Relaxed crystal structures

Cu2CdGeSe3S (Cm), relaxed in r2SCAN:
{"group": "Cm", "cell": {"a": 8.054, "b": 8.074, "c": 6.76, "beta": 126.05}, "sites": [["Cu", "4b", 0, 0.2356, 0], ["Cd", "2a", 0.4869, 0, 0.4781], ["Ge", "2a", 0.9993, 0, 0.4831], ["Se", "2a", 0.6307, 0, 0.2102], ["Se", "4b", 0.1311, 0.2315, 0.757], ["S", "2a", 0.0929, 0, 0.2239]]}

Cd5SeS4 (I-4), relaxed in r2SCAN:
{"group": "I-4", "cell": {"a": 9.373, "c": 5.927}, "sites": [["Cd", "8g", 0.1034, 0.205, 0.2597], ["Cd", "2d", 0, 0.5, 0.75], ["Se", "2a", 0, 0, 0], ["S", "8g", 0.1977, 0.4004, 0.0003]]}

GeSeS (P21/c), relaxed in r2SCAN:
{"group": "P2_1/c", "cell": {"a": 6.409, "b": 8.662, "c": 6.029, "beta": 99.71}, "sites": [["Ge", "4e", 0.1204, 0.139, 0.1196], ["Se", "4e", 0.2468, 0.6023, 0.5092], ["S", "4e", 0.2429, 0.1452, 0.4885]]}

GeSeS (I212121), relaxed in r2SCAN:
{"group": "I2_12_12_1", "cell": {"a": 5.933, "b": 5.72, "c": 9.285}, "sites": [["Ge", "4c", 0, 0.25, 0.1275], ["S", "4a", 0.782, 0, 0.25], ["Se", "4b", 0.25, 1.0044, 0]]}
